Relaxed structures from a DFT study of these cases:
- an O vacancy with added NH near the interface of amorphous Al2O3 on amorphous InGa3Zn2O8
- an O vacancy near the interface of amorphous Al2O3 on amorphous InGa3Zn2O8

They can include metastable forms and reference structures, such as a clean host or a free molecule. Learned potentials proposed many of the starting structures, and made any amorphous part.

A periodic cell (Al52Ga30HIn10NO157Zn20, charge +2), relaxed in r2SCAN:
271
Lattice="11 0 0 0 11 0 0 0 25.3497" pbc="T T T"
O 7.86 9.373 0.223
Ga 8.324 3.884 0.258
O 0.28 9.903 0.285
In 2.502 3.891 0.421
Zn 7.529 0.314 0.655
Zn 3.602 0.669 0.693
O 5.571 7.166 0.662
Ga 9.579 9.09 0.934
Ga 5.52 5.217 0.96
Ga 3.409 7.323 1.02
O 8.93 5.462 1.11
O 5.795 3.203 1.204
O 3.663 5.452 1.174
In 10.97 6.183 1.244
O 1.499 7.72 1.21
O 9.007 2.819 1.611
O 2.99 2.289 1.676
Zn 10.95 2.869 1.709
O 3.288 10.094 1.739
O 0.371 0.987 1.776
Zn 1.435 9.703 1.91
O 8.988 10.553 2.124
O 6.27 0.349 2.159
O 0.778 4.479 2.338
O 9.856 7.779 2.33
Ga 6.038 2.089 2.612
Zn 8.285 6.387 2.741
O 5.997 5.517 2.79
O 3.932 7.804 2.786
O 7.239 7.998 3.026
Ga 10.282 0.371 3.163
Zn 8.722 3.638 3.293
Ga 5.62 7.287 3.35
In 7.292 10.011 3.437
Ga 2.816 2.008 3.454
Ga 3.854 9.869 3.459
O 0.373 9.822 3.607
O 7.279 2.442 3.933
O 4.644 2.53 3.859
Zn 4.762 4.556 3.876
O 0.951 6.718 3.899
Ga 10.698 8.064 3.963
O 2.859 0.347 4.142
Ga 1.268 4.825 4.093
O 10.004 1.865 4.276
O 8.723 5.235 4.276
Zn 2.783 7.154 4.324
O 5.432 9.755 4.386
O 1.769 2.976 4.576
O 3.138 5.238 4.728
O 8.662 10.675 4.907
O 2.976 8.917 5.048
Zn 1.602 10.335 5.134
Ga 8.3 1.512 5.21
O 5.218 7.234 5.188
Ga 5.472 2.435 5.565
O 5.885 4.251 5.599
O 10.034 7.985 5.647
O 0.517 4.699 5.844
Zn 10.701 2.896 5.862
Ga 4.65 8.869 5.987
O 6.651 1.144 6.12
In 7.799 4.96 6.164
Zn 4.764 5.843 6.357
O 8.746 2.876 6.485
In 2.43 3.842 6.554
Zn 10.742 6.323 6.607
In 9.114 9.566 6.677
O 0.546 10.291 6.687
O 4.045 2.439 6.752
O 4.556 10.456 7.006
O 7.083 9.143 7.199
O 0.944 2.446 7.428
Ga 6.339 10.81 7.414
O 9.151 5.746 7.461
O 1.328 7.049 7.488
O 6.287 5.997 7.596
O 3.66 5.097 7.74
Zn 1.497 0.577 7.771
O 4.225 8.046 7.78
Ga 0.846 8.75 7.773
O 8.807 0.253 8.046
Ga 4.444 1.908 8.464
In 8.029 2.232 8.468
O 10.106 8.889 8.486
O 6.13 1.177 8.713
Zn 2.91 6.742 8.69
Ga 3.864 9.789 8.679
In 6.194 7.809 8.776
O 3.142 0.734 8.899
Ga 5.403 4.824 8.916
O 2.03 9.527 8.896
O 7.112 4.04 9.042
Ga 0.353 2.747 9.201
Zn 8.79 5.166 9.266
O 9.63 3.24 9.505
O 5.512 9.689 9.612
O 0.237 0.874 9.678
O 4.504 3.292 9.677
Ga 9.586 10.91 9.738
O 1.629 3.958 9.76
O 4.871 6.299 9.933
O 7.828 7.211 9.928
Ga 9.53 7.9 9.93
O 10.195 6.246 10.272
Zn 1.9 0.069 10.371
O 8.22 1 10.536
Zn 6.317 0.214 10.566
O 2.256 6.95 10.658
Ga 3.063 3.344 10.813
O 9.768 9.476 10.983
In 0.843 5.425 11.154
O 2.998 9.831 11.307
O 2.438 1.762 11.522
In 9.155 2.569 11.644
Zn 7.773 6.323 11.745
Ga 4.303 6.421 11.709
O 0.01 3.535 11.95
Ga 2.186 8.352 11.928
O 5.325 0.966 12.031
O 3.404 4.714 12.021
O 8.269 4.489 12.115
H 5.964 4.066 12.401
O 5.999 6.935 12.35
Zn 3.683 0.164 12.535
O 10.299 1.099 12.823
Ga 1.08 1.57 12.813
Ga 9.817 9.11 12.835
O 8.455 7.847 12.93
O 3.455 7.508 13.012
O 0.607 8.343 12.979
O 0.641 5.659 13.266
Ga 6.161 1.893 13.351
N 5.93 3.763 13.375
O 1.966 0.076 13.498
Ga 6.687 8.259 13.496
O 8.032 2.134 13.626
Al 0.078 4.066 13.663
Zn 4.045 4.142 13.765
Al 7.877 4.1 13.814
O 6.564 10.05 13.758
O 1.303 2.87 14.07
Al 0.708 7.071 14.263
O 9.707 10.036 14.416
Ga 9.442 0.961 14.579
O 9.578 4.044 14.582
O 7.528 5.617 14.762
Al 3.729 7.514 14.841
O 4.184 5.72 15.028
O 5.53 1.403 15.079
O 5.769 7.616 15.062
O 3.365 9.325 15.088
Al 2.004 10.491 15.136
O 2.074 6.814 15.293
O 10.335 7.304 15.305
Al 6.488 10.871 15.287
O 3.283 3.441 15.523
Al 5.886 5.785 15.558
Al 8.786 6.511 15.718
Al 1.478 2.521 15.846
O 8.082 0.379 15.901
O 10.567 1.909 15.887
Al 2.558 5.149 15.893
Al 9.954 9.015 15.919
O 2.327 0.963 16.042
O 0.683 9.678 16.046
O 0.865 4.291 16.141
O 8.281 8.226 16.089
Al 4.793 2.695 16.154
Al 9.891 3.585 16.383
O 5.877 4.102 16.372
O 5.763 9.828 16.491
Al 6.595 8.218 16.703
Al 4.094 9.401 16.712
O 8.172 2.883 16.931
O 9.047 5.2 16.922
O 4.1 7.687 16.998
O 6.714 6.361 17.143
Al 7.367 4.424 17.317
Al 8.052 1.225 17.464
O 2.699 5.332 17.635
O 4.391 1.962 17.665
O 2.955 10.213 17.669
O 1.618 2.532 17.811
Al 1.188 9.636 17.776
Al 2.759 1.043 17.93
Al 2.947 7.009 18.143
O 10.255 9.118 18.128
O 10.382 3.475 18.223
Al 1.246 4.348 18.218
O 6.62 0.631 18.318
O 1.475 7.975 18.258
O 6.894 8.534 18.438
O 9.432 0.821 18.499
O 0.961 0.203 18.612
Al 10.999 1.81 18.563
O 0.194 5.754 18.594
Al 9.531 5.056 18.933
Al 7.302 6.828 18.899
Al 10.811 7.458 18.937
O 7.57 4.775 19.053
O 9.056 6.871 19.082
Al 5.224 1.581 19.215
Al 6.453 10.077 19.336
Al 9.526 10.252 19.357
O 3.468 0.965 19.675
O 4.819 9.334 19.69
O 3.549 6.821 19.777
O 1.934 4.257 20.026
O 6.039 6.434 20.091
O 6.059 2.885 20.175
O 8.015 10.047 20.228
O 0.528 1.889 20.283
Al 1.061 0.145 20.491
Al 6.23 4.676 20.512
O 5.755 0.437 20.592
Al 4.964 7.799 20.645
O 2.207 9.75 20.616
O 9.844 4.729 20.668
O 0.234 7.49 20.689
Al 3.892 10.519 20.678
Al 3.009 5.479 20.759
O 10.511 10.306 20.793
Al 1.396 3.042 21.217
O 4.431 4.609 21.379
Al 6.666 1.723 21.546
Al 0.1 5.794 21.552
Al 1.81 8.183 21.55
O 6.332 8.543 21.65
O 8.344 2.371 21.941
O 1.861 6.276 21.861
O 3.668 8.169 21.913
Al 7.671 9.613 21.921
O 7.257 4.893 22.025
Al 8.919 4.206 22.099
O 1.083 0.39 22.292
O 2.756 2.451 22.251
O 0.51 4.007 22.38
O 3.988 10.932 22.496
Al 10.687 10.199 22.621
Al 4.204 3.391 22.655
O 7.099 0.137 22.78
O 9.844 5.984 22.82
O 9.161 9.076 22.751
O 5.695 2.465 22.855
O 0.88 8.822 23.045
Al 2.555 0.828 23.052
Al 6.655 5.773 23.441
O 5.068 6.397 23.416
Al 4.276 7.928 23.519
Al 5.45 10.827 23.533
Al 8.733 1.701 23.553
Al 9.317 7.474 23.559
O 10.053 0.549 23.916
O 9.328 3.593 23.911
O 7.643 7.119 24.039
Al 0.099 3.975 24.061
O 5.465 9.15 24.137
O 4.096 3.51 24.421
O 2.164 0.559 24.713
O 2.944 8.017 24.657
Al 5.745 2.607 24.761
O 6.692 4.588 24.814
Al 1.116 8.396 24.796
O 5.177 0.872 24.924
O 7.572 1.956 24.882
O 0.955 5.186 24.988
O 10.331 7.707 24.999
O 0.591 2.62 25.094
Al 6.653 8.203 25.072
Al 0.463 0.762 25.257

A periodic cell (Al52Ga30HIn10NO157Zn20), relaxed in r2SCAN:
271
Lattice="11 0 0 0 11 0 0 0 25.3497" pbc="T T T"
Ga 8.347 3.904 0.229
O 7.85 9.372 0.223
O 0.265 9.9 0.278
In 2.497 3.898 0.432
Zn 7.548 0.325 0.713
Zn 3.587 0.671 0.676
O 5.598 7.193 0.744
Ga 9.568 9.083 0.926
Ga 5.524 5.231 0.959
Ga 3.414 7.337 1.002
O 5.771 3.187 1.206
O 3.666 5.465 1.155
O 8.93 5.46 1.162
In 10.964 6.183 1.247
O 1.493 7.721 1.192
O 8.96 2.817 1.61
O 2.973 2.284 1.672
Zn 10.906 2.861 1.693
O 3.274 10.095 1.72
O 0.34 0.979 1.76
Zn 1.422 9.701 1.897
O 8.965 10.548 2.134
O 6.256 0.346 2.18
O 0.769 4.455 2.322
O 9.848 7.79 2.326
Ga 6.023 2.09 2.619
O 5.989 5.5 2.799
Zn 8.284 6.398 2.772
O 3.904 7.813 2.779
O 7.241 7.99 3.114
Ga 10.268 0.37 3.159
Zn 8.676 3.671 3.275
Ga 5.6 7.281 3.319
Ga 3.829 9.85 3.443
Ga 2.807 2.004 3.453
In 7.269 10.008 3.472
O 0.361 9.823 3.595
O 7.264 2.447 3.941
O 4.631 2.533 3.866
Zn 4.759 4.569 3.906
O 0.935 6.708 3.869
Ga 10.695 8.063 3.959
O 2.847 0.335 4.123
Ga 1.25 4.803 4.075
O 9.995 1.857 4.274
O 8.709 5.233 4.308
Zn 2.779 7.127 4.332
O 5.398 9.758 4.389
O 1.74 2.938 4.577
O 3.091 5.2 4.677
O 8.654 10.678 4.92
O 2.929 8.909 5.039
Zn 1.582 10.345 5.123
Ga 8.298 1.519 5.21
O 5.13 7.213 5.152
Ga 5.477 2.443 5.564
O 5.894 4.253 5.62
O 10.025 7.991 5.638
O 0.511 4.689 5.825
Zn 10.7 2.893 5.856
Ga 4.601 8.846 5.97
O 6.64 1.132 6.104
In 7.806 4.979 6.216
Zn 4.794 5.849 6.404
O 8.748 2.856 6.503
In 2.433 3.853 6.529
Zn 10.739 6.318 6.597
O 4.043 2.433 6.745
In 9.124 9.575 6.691
O 0.526 10.291 6.678
O 4.529 10.44 6.988
O 7.089 9.159 7.199
O 0.953 2.438 7.427
Ga 6.306 10.805 7.387
O 9.188 5.721 7.496
O 1.343 7.044 7.453
O 6.309 6.003 7.641
O 3.638 5.082 7.746
Ga 0.849 8.733 7.748
Zn 1.504 0.563 7.762
O 4.209 8.038 7.785
O 8.846 0.252 8.081
Ga 4.442 1.924 8.462
In 8.037 2.221 8.493
O 10.117 8.839 8.467
O 6.125 1.168 8.696
Zn 2.883 6.701 8.699
Ga 3.856 9.78 8.671
In 6.186 7.815 8.765
O 3.151 0.737 8.892
Ga 5.441 4.83 8.937
O 2.015 9.554 8.861
O 7.121 4 9.101
Ga 0.367 2.737 9.191
Zn 8.778 5.136 9.273
O 9.655 3.226 9.538
O 5.498 9.694 9.605
O 0.248 0.877 9.703
O 4.504 3.297 9.682
O 1.606 3.959 9.796
Ga 9.59 10.935 9.783
Ga 9.522 7.901 9.921
O 4.856 6.296 9.959
O 7.797 7.302 9.964
Zn 1.911 0.059 10.359
O 10.097 6.232 10.37
Zn 6.316 0.215 10.55
O 8.216 1.013 10.562
O 2.127 6.939 10.618
Ga 3.063 3.358 10.816
O 9.797 9.479 10.982
In 0.774 5.395 11.199
O 2.997 9.802 11.283
O 2.457 1.75 11.498
In 9.187 2.593 11.673
Zn 7.851 6.329 11.735
Ga 4.389 6.389 11.751
Ga 2.182 8.311 11.888
O 5.333 0.943 12.038
O 3.437 4.711 12.034
O 0.032 3.529 12.067
O 8.26 4.479 12.12
H 5.987 4.054 12.425
O 6.062 6.903 12.39
Zn 3.678 0.146 12.51
O 10.301 1.051 12.803
Ga 1.074 1.558 12.768
Ga 9.847 9.13 12.841
O 3.482 7.503 12.977
O 8.498 7.853 12.95
O 0.625 8.352 12.988
Ga 6.177 1.874 13.35
O 0.662 5.668 13.3
N 5.94 3.741 13.395
O 1.971 0.055 13.476
Ga 6.733 8.249 13.515
O 8.044 2.112 13.631
Al 0.182 4.074 13.843
Zn 4.051 4.11 13.772
Al 7.886 4.102 13.815
O 6.587 10.04 13.77
O 1.399 2.792 14.037
Al 0.715 7.092 14.276
O 9.712 10.036 14.435
Ga 9.451 0.955 14.573
O 9.563 4.023 14.584
O 7.534 5.624 14.764
Al 3.749 7.522 14.813
O 4.19 5.722 15.013
O 5.544 1.398 15.087
O 5.773 7.619 15.068
O 3.394 9.325 15.086
Al 2.028 10.492 15.12
O 2.098 6.85 15.286
O 10.348 7.311 15.332
Al 6.497 10.865 15.295
O 3.303 3.449 15.539
Al 5.891 5.79 15.559
Al 8.792 6.518 15.722
Al 1.522 2.525 15.816
O 8.087 0.381 15.912
O 10.58 1.915 15.877
O 0.847 4.313 15.86
Al 2.546 5.165 15.861
Al 9.966 9.022 15.949
O 2.345 0.963 16.037
O 0.705 9.683 16.029
O 8.281 8.232 16.085
Al 4.812 2.698 16.156
Al 9.87 3.582 16.372
O 5.884 4.111 16.381
O 5.769 9.825 16.496
Al 6.602 8.22 16.717
Al 4.103 9.386 16.727
O 8.168 2.888 16.95
O 9.048 5.2 16.916
O 4.112 7.674 17.017
O 6.721 6.366 17.145
Al 7.372 4.44 17.328
Al 8.046 1.227 17.471
O 2.649 5.325 17.608
O 4.398 1.963 17.661
O 2.961 10.216 17.658
O 1.636 2.588 17.764
Al 1.206 9.646 17.759
Al 2.767 1.044 17.913
Al 2.939 7 18.145
O 10.262 9.142 18.092
O 10.415 3.493 18.187
O 1.476 7.981 18.226
O 6.619 0.631 18.326
Al 1.276 4.357 18.345
O 6.907 8.544 18.445
O 9.445 0.839 18.484
Al 0.011 1.823 18.524
O 0.984 0.235 18.574
O 0.205 5.754 18.587
Al 9.544 5.079 18.938
Al 7.321 6.843 18.909
Al 10.83 7.46 18.944
O 7.584 4.796 19.058
O 9.07 6.887 19.063
Al 5.225 1.574 19.213
Al 9.535 10.266 19.339
Al 6.459 10.074 19.367
O 3.483 0.961 19.669
O 4.809 9.369 19.659
O 3.535 6.816 19.777
O 6.048 2.929 20.13
O 1.963 4.258 20.07
O 6.038 6.454 20.079
O 0.556 1.917 20.241
O 8.039 10.075 20.217
Al 1.068 0.169 20.472
Al 6.226 4.716 20.52
O 5.8 0.479 20.622
Al 4.986 7.844 20.64
O 2.188 9.761 20.59
O 9.857 4.721 20.664
O 0.261 7.523 20.668
Al 3.866 10.495 20.674
Al 3.016 5.511 20.821
O 10.52 10.342 20.767
Al 1.38 3.046 21.248
O 4.445 4.617 21.39
Al 6.648 1.834 21.485
Al 0.11 5.852 21.524
Al 1.806 8.166 21.53
O 6.328 8.58 21.629
O 1.866 6.261 21.923
O 3.667 8.201 21.889
Al 7.685 9.574 21.888
O 8.329 2.354 21.976
O 7.262 4.891 22.028
Al 8.953 4.227 22.144
O 1.086 0.42 22.271
O 2.759 2.463 22.257
O 0.469 3.984 22.395
O 3.995 10.942 22.484
Al 10.704 10.189 22.588
Al 4.202 3.409 22.668
O 9.175 9.065 22.716
O 5.695 2.474 22.846
O 9.846 6.049 22.758
O 7.181 0.104 22.851
Al 2.559 0.834 23.046
O 0.895 8.841 23.036
Al 6.641 5.771 23.447
Al 8.514 1.361 23.463
O 5.064 6.389 23.451
Al 4.275 7.912 23.489
Al 5.452 10.805 23.53
Al 9.306 7.483 23.55
O 10.018 0.482 23.876
O 9.306 3.784 23.947
Al 0.073 3.973 24.076
O 7.64 7.115 24.051
O 5.439 9.147 24.157
O 4.088 3.495 24.43
O 2.943 8.018 24.64
O 2.141 0.559 24.7
Al 5.745 2.604 24.77
O 6.678 4.582 24.83
Al 1.115 8.393 24.781
O 5.16 0.872 24.901
O 7.572 1.92 24.868
O 0.956 5.173 25
O 10.326 7.705 24.989
O 0.543 2.601 25.089
Al 6.634 8.197 25.076
Al 0.431 0.755 25.234

A periodic cell (Al52Ga30HIn10NO157Zn20), relaxed in r2SCAN:
271
Lattice="11 0 0 0 11 0 0 0 25.3497" pbc="T T T"
Ga 8.361 3.902 0.237
O 7.866 9.366 0.236
O 0.28 9.899 0.293
In 2.515 3.899 0.431
Zn 7.559 0.317 0.715
Zn 3.601 0.674 0.683
O 5.624 7.194 0.77
Ga 9.584 9.081 0.936
Ga 5.542 5.23 0.959
Ga 3.427 7.337 1.01
O 5.791 3.182 1.213
O 3.684 5.466 1.161
O 8.942 5.46 1.167
In 10.974 6.183 1.244
O 1.507 7.72 1.2
O 8.969 2.817 1.623
O 2.987 2.289 1.677
Zn 10.918 2.868 1.698
O 3.289 10.105 1.738
O 0.356 0.986 1.768
Zn 1.441 9.697 1.908
O 8.982 10.545 2.147
O 6.272 0.339 2.183
O 0.775 4.465 2.33
O 9.867 7.787 2.338
Ga 6.036 2.082 2.622
O 6.008 5.493 2.803
Zn 8.302 6.394 2.781
O 3.921 7.821 2.785
O 7.261 7.987 3.138
Ga 10.289 0.372 3.162
Zn 8.678 3.66 3.29
Ga 5.617 7.276 3.308
Ga 2.817 2.007 3.458
Ga 3.849 9.862 3.459
In 7.287 10.006 3.478
O 0.377 9.826 3.608
O 4.645 2.529 3.868
Zn 4.775 4.562 3.906
O 0.968 6.723 3.888
O 7.268 2.428 3.963
Ga 10.716 8.063 3.968
O 2.856 0.343 4.138
Ga 1.269 4.818 4.077
O 10.004 1.849 4.285
O 8.723 5.225 4.316
Zn 2.814 7.137 4.35
O 5.418 9.788 4.408
O 1.747 2.947 4.575
O 3.113 5.202 4.679
O 8.658 10.67 4.944
O 5.143 7.228 5.149
O 2.959 8.92 5.059
Zn 1.598 10.34 5.136
Ga 8.317 1.512 5.234
Ga 5.504 2.44 5.561
O 5.912 4.254 5.624
O 10.05 7.99 5.651
Zn 10.717 2.908 5.844
O 0.532 4.702 5.829
Ga 4.639 8.866 5.983
O 6.669 1.152 6.158
In 7.822 4.984 6.226
Zn 4.817 5.857 6.394
O 8.774 2.862 6.513
In 2.452 3.859 6.523
Zn 10.765 6.322 6.615
O 4.054 2.428 6.729
In 9.126 9.555 6.701
O 0.558 10.29 6.704
O 4.567 10.453 7.02
O 7.093 9.146 7.221
O 0.961 2.447 7.421
Ga 6.348 10.809 7.434
O 9.206 5.728 7.502
O 1.355 7.048 7.498
O 6.322 6.013 7.639
O 3.657 5.088 7.735
Zn 1.522 0.585 7.755
O 4.233 8.053 7.796
Ga 0.867 8.742 7.782
O 8.812 0.242 8.085
Ga 4.45 1.909 8.44
In 8.033 2.231 8.493
O 10.125 8.851 8.484
O 6.128 1.172 8.737
Zn 2.918 6.71 8.704
Ga 3.878 9.786 8.691
In 6.193 7.816 8.785
O 3.146 0.738 8.892
Ga 5.445 4.83 8.923
O 2.043 9.521 8.916
O 7.128 4.011 9.097
Ga 0.359 2.741 9.177
Zn 8.79 5.156 9.28
O 9.653 3.234 9.543
O 0.238 0.877 9.694
O 4.501 3.292 9.652
O 5.51 9.71 9.655
O 1.593 3.967 9.778
Ga 9.579 10.933 9.782
O 4.853 6.291 9.948
Ga 9.536 7.898 9.938
O 7.818 7.261 9.956
Zn 1.899 0.041 10.359
O 10.156 6.242 10.363
Zn 6.297 0.27 10.617
O 8.221 1.02 10.576
O 2.231 6.931 10.695
Ga 3.049 3.329 10.762
O 9.797 9.482 10.988
In 0.814 5.403 11.227
O 2.996 9.827 11.337
O 2.437 1.742 11.48
In 9.195 2.611 11.66
Zn 7.793 6.322 11.731
Ga 4.277 6.397 11.719
O 3.395 4.669 12.002
Ga 2.169 8.347 11.956
O 5.312 1.107 12.082
O 0.054 3.542 12.089
O 8.228 4.476 12.109
O 5.99 6.818 12.412
Zn 3.682 0.199 12.529
H 5.893 4.333 12.662
O 10.285 1.109 12.835
Ga 1.067 1.58 12.769
Ga 9.804 9.11 12.843
O 8.427 7.87 12.897
O 3.457 7.511 13.014
O 0.587 8.344 13.021
O 0.696 5.682 13.335
Ga 6.126 2.047 13.418
O 1.952 0.077 13.488
Ga 6.669 8.221 13.504
O 7.992 2.191 13.607
N 5.85 3.95 13.607
O 6.498 10.014 13.728
Zn 3.763 3.991 13.757
Al 8.011 4.107 13.822
Al 0.241 4.081 13.874
O 1.508 2.819 14.019
Al 0.664 7.096 14.343
O 9.693 10.053 14.412
Ga 9.455 0.971 14.584
O 9.628 3.957 14.578
O 7.628 5.612 14.741
Al 3.719 7.495 14.842
O 4.061 5.675 14.935
O 5.744 7.478 15.025
O 5.533 1.42 15.101
Al 5.845 5.511 15.072
O 3.357 9.308 15.097
Al 2.002 10.486 15.125
Al 6.478 10.851 15.256
O 2.049 6.883 15.364
O 10.271 7.315 15.371
O 3.291 3.423 15.614
Al 1.552 2.515 15.835
O 0.858 4.301 15.843
O 8.064 0.416 15.869
O 10.611 1.905 15.874
Al 2.521 5.179 15.891
Al 8.676 6.57 15.885
Al 9.919 9.039 15.93
O 0.669 9.691 16.032
O 2.349 0.943 16.051
O 8.216 8.331 16.058
Al 4.819 2.712 16.199
Al 9.888 3.575 16.385
O 5.872 4.151 16.357
O 5.747 9.79 16.439
Al 6.521 8.141 16.693
Al 4.086 9.387 16.723
O 8.156 2.906 16.929
O 9.116 5.174 16.929
O 4.152 7.67 17.022
O 6.956 6.382 17.133
Al 7.37 4.503 17.298
Al 8.034 1.24 17.452
O 2.653 5.319 17.633
O 4.404 1.961 17.69
O 2.953 10.2 17.677
O 1.646 2.577 17.779
Al 1.186 9.634 17.763
Al 2.771 1.029 17.932
O 10.274 9.134 18.12
O 10.429 3.473 18.199
Al 2.962 6.997 18.152
O 1.492 7.971 18.23
O 6.616 0.619 18.309
Al 1.298 4.339 18.388
O 6.873 8.54 18.424
O 9.438 0.831 18.467
Al 0.014 1.809 18.536
O 0.982 0.225 18.586
O 0.229 5.733 18.63
Al 9.551 5.059 18.938
Al 7.357 6.867 18.902
Al 10.851 7.448 18.957
O 7.602 4.769 19.057
O 9.099 6.882 19.071
Al 5.234 1.565 19.231
Al 6.463 10.066 19.345
Al 9.537 10.263 19.344
O 3.49 0.945 19.686
O 4.819 9.363 19.679
O 3.557 6.807 19.784
O 6.056 2.923 20.141
O 1.997 4.236 20.093
O 6.066 6.451 20.063
O 8.037 10.044 20.209
O 0.566 1.911 20.251
Al 1.074 0.162 20.483
Al 6.266 4.714 20.502
O 5.825 0.474 20.625
Al 5.007 7.831 20.643
O 2.189 9.751 20.606
O 9.865 4.713 20.673
O 0.272 7.525 20.683
Al 3.867 10.477 20.689
Al 3.039 5.504 20.833
O 10.514 10.357 20.781
Al 1.397 3.03 21.266
O 4.471 4.622 21.405
Al 6.664 1.831 21.489
Al 0.119 5.847 21.523
Al 1.817 8.157 21.542
O 6.34 8.55 21.656
O 1.877 6.251 21.926
O 3.68 8.19 21.896
Al 7.691 9.559 21.887
O 8.344 2.346 21.985
O 7.279 4.888 22.031
Al 8.967 4.218 22.152
O 1.1 0.416 22.281
O 2.78 2.455 22.272
O 0.481 3.972 22.403
O 4.01 10.931 22.494
Al 10.712 10.186 22.597
Al 4.224 3.406 22.672
O 9.185 9.059 22.721
O 9.867 6.044 22.769
O 7.196 0.091 22.858
O 5.713 2.464 22.855
O 0.906 8.84 23.047
Al 2.575 0.827 23.056
Al 6.656 5.768 23.449
Al 8.526 1.348 23.469
O 5.08 6.389 23.485
Al 4.293 7.913 23.496
Al 5.469 10.801 23.538
Al 9.322 7.478 23.556
O 10.032 0.476 23.888
O 9.319 3.784 23.957
Al 0.085 3.973 24.081
O 7.658 7.107 24.061
O 5.455 9.145 24.172
O 4.109 3.495 24.436
O 2.155 0.556 24.71
O 2.96 8.022 24.65
Al 5.763 2.6 24.776
O 6.694 4.576 24.834
Al 1.131 8.395 24.79
O 5.175 0.869 24.909
O 7.588 1.912 24.875
O 0.973 5.172 25.004
O 10.341 7.706 24.998
O 0.555 2.601 25.097
Al 6.652 8.19 25.083
Al 0.446 0.755 25.242
